Relaxed structures: Hf4AlP

Films of Hf4AlP with (100) faces were cut to different thicknesses. Each has the bulk's composition, and bare surfaces. Indices refer to the conventional cell of the ordered crystal (I422). The in-plane lattice was held at the bulk's, and all atoms relaxed.

Hf4AlP (I422), relaxed in PBEsol:
{"group": "I422", "cell": {"a": 6.535, "c": 5.153}, "sites": [["Al", "2a", 0, 0, 0], ["Hf", "8j", 0.1553, 0.3447, 0.75], ["P", "2b", 0, 0, 0.5]]}

The (100) surface of Hf4AlP (I422), 6.5 Å film, relaxed in r2SCAN:
12
Lattice="6.5904 0 0 0 5.1815 0 0 0 18.2979" pbc="T T F"
Hf 1.061 1.194 6.698
Hf 5.529 3.987 6.698
Al 3.295 2.591 7.235
P 3.295 0 7.611
Hf 5.542 1.351 8.586
Hf 1.049 3.831 8.586
Hf 2.246 1.24 9.712
Hf 4.344 3.942 9.712
P 0 2.591 10.687
Al 0 0 11.063
Hf 4.356 1.396 11.6
Hf 2.234 3.785 11.6

The (100) surface of Hf4AlP (I422), 6.5 Å film, relaxed in PBEsol:
12
Lattice="6.5347 0 0 0 5.1529 0 0 0 18.2979" pbc="T T F"
Hf 1.036 1.178 6.726
Hf 5.498 3.975 6.726
Al 3.267 2.576 7.236
P 3.267 0 7.621
Hf 5.484 1.347 8.6
Hf 1.05 3.806 8.6
Hf 2.217 1.229 9.698
Hf 4.318 3.923 9.698
P 0 2.576 10.677
Al 0 0 11.062
Hf 4.304 1.399 11.572
Hf 2.231 3.754 11.572

The (100) surface of Hf4AlP (I422), 9.8 Å film, relaxed in r2SCAN:
18
Lattice="6.5904 0 0 0 5.1815 0 0 0 21.5657" pbc="T T F"
Hf 1.06 1.189 6.67
Hf 5.53 3.993 6.67
Al 3.295 2.591 7.242
P 3.295 0 7.652
Hf 5.535 1.363 8.537
Hf 1.055 3.819 8.537
Hf 2.272 1.309 9.739
Hf 4.319 3.872 9.739
Al 0 0 10.783
P 0 2.591 10.783
Hf 4.319 1.309 11.827
Hf 2.272 3.872 11.827
Hf 1.055 1.363 13.029
Hf 5.535 3.819 13.029
P 3.295 0 13.914
Al 3.295 2.591 14.323
Hf 5.53 1.189 14.896
Hf 1.06 3.993 14.896

The (100) surface of Hf4AlP (I422), 9.8 Å film, relaxed in PBEsol:
18
Lattice="6.5347 0 0 0 5.1529 0 0 0 21.5657" pbc="T T F"
Hf 1.036 1.173 6.713
Hf 5.498 3.98 6.713
Al 3.267 2.576 7.251
P 3.267 0 7.679
Hf 5.475 1.362 8.562
Hf 1.059 3.791 8.562
Hf 2.254 1.302 9.743
Hf 4.281 3.851 9.743
Al 0 0 10.783
P 0 2.576 10.783
Hf 4.281 1.302 11.822
Hf 2.254 3.851 11.822
Hf 1.059 1.362 13.004
Hf 5.475 3.791 13.004
P 3.267 0 13.886
Al 3.267 2.576 14.315
Hf 5.498 1.173 14.853
Hf 1.036 3.98 14.853

The (100) surface of Hf4AlP (I422), 13.1 Å film, relaxed in r2SCAN:
24
Lattice="6.5904 0 0 0 5.1815 0 0 0 24.8335" pbc="T T F"
Hf 1.063 1.188 6.651
Hf 5.528 3.994 6.651
Al 3.295 2.591 7.242
P 3.295 0 7.641
Hf 5.539 1.369 8.517
Hf 1.052 3.813 8.517
Hf 2.278 1.312 9.727
Hf 4.313 3.87 9.727
Al 0 0 10.756
P 0 2.591 10.791
Hf 4.321 1.299 11.8
Hf 2.27 3.882 11.8
Hf 1.025 1.291 13.033
Hf 5.565 3.89 13.033
P 3.295 0 14.043
Al 3.295 2.591 14.077
Hf 5.573 1.279 15.107
Hf 1.018 3.903 15.107
Hf 2.243 1.222 16.317
Hf 4.347 3.959 16.317
P 0 2.591 17.192
Al 0 0 17.591
Hf 4.358 1.403 18.182
Hf 2.233 3.779 18.182

The (100) surface of Hf4AlP (I422), 13.1 Å film, relaxed in PBEsol:
24
Lattice="6.5347 0 0 0 5.1529 0 0 0 24.8335" pbc="T T F"
Hf 1.039 1.169 6.707
Hf 5.496 3.984 6.707
Al 3.267 2.576 7.262
P 3.267 0 7.687
Hf 5.48 1.37 8.552
Hf 1.055 3.783 8.552
Hf 2.261 1.308 9.749
Hf 4.274 3.845 9.749
Al 0 0 10.763
P 0 2.576 10.807
Hf 4.287 1.291 11.81
Hf 2.248 3.862 11.81
Hf 1.02 1.285 13.024
Hf 5.515 3.868 13.024
P 3.267 0 14.027
Al 3.267 2.576 14.07
Hf 5.528 1.268 15.084
Hf 1.006 3.884 15.084
Hf 2.212 1.207 16.281
Hf 4.322 3.946 16.281
P 0 2.576 17.147
Al 0 0 17.571
Hf 4.306 1.407 18.127
Hf 2.229 3.746 18.127

The (100) surface of Hf4AlP (I422), 16.3 Å film, relaxed in r2SCAN:
30
Lattice="6.5904 0 0 0 5.1815 0 0 0 28.1013" pbc="T T F"
Hf 1.065 1.187 6.638
Hf 5.526 3.994 6.638
Al 3.295 2.591 7.233
P 3.295 0 7.63
Hf 5.539 1.367 8.502
Hf 1.051 3.814 8.502
Hf 2.274 1.311 9.715
Hf 4.316 3.87 9.715
Al 0 0 10.747
P 0 2.591 10.779
Hf 4.319 1.293 11.783
Hf 2.272 3.888 11.783
Hf 1.023 1.291 13.021
Hf 5.567 3.89 13.021
P 3.295 0 14.051
Al 3.295 2.591 14.051
Hf 5.567 1.291 15.08
Hf 1.023 3.89 15.08
Hf 2.272 1.293 16.318
Hf 4.319 3.888 16.318
P 0 2.591 17.322
Al 0 0 17.355
Hf 4.316 1.311 18.386
Hf 2.274 3.87 18.386
Hf 1.051 1.367 19.599
Hf 5.539 3.814 19.599
P 3.295 0 20.472
Al 3.295 2.591 20.868
Hf 5.526 1.187 21.464
Hf 1.065 3.994 21.464

The (100) surface of Hf4AlP (I422), 16.3 Å film, relaxed in PBEsol:
30
Lattice="6.5347 0 0 0 5.1529 0 0 0 28.1013" pbc="T T F"
Hf 1.041 1.168 6.706
Hf 5.494 3.985 6.706
Al 3.267 2.576 7.266
P 3.267 0 7.687
Hf 5.481 1.369 8.551
Hf 1.054 3.784 8.551
Hf 2.257 1.306 9.75
Hf 4.277 3.847 9.75
Al 0 0 10.767
P 0 2.576 10.809
Hf 4.285 1.285 11.804
Hf 2.249 3.868 11.804
Hf 1.016 1.283 13.027
Hf 5.519 3.87 13.027
P 3.267 0 14.051
Al 3.267 2.576 14.051
Hf 5.519 1.283 15.074
Hf 1.016 3.87 15.074
Hf 2.249 1.285 16.297
Hf 4.285 3.868 16.297
Al 0 0 17.335
P 0 2.576 17.293
Hf 4.277 1.306 18.351
Hf 2.257 3.847 18.351
Hf 1.054 1.369 19.55
Hf 5.481 3.784 19.55
P 3.267 0 20.414
Al 3.267 2.576 20.835
Hf 5.494 1.168 21.395
Hf 1.041 3.985 21.395
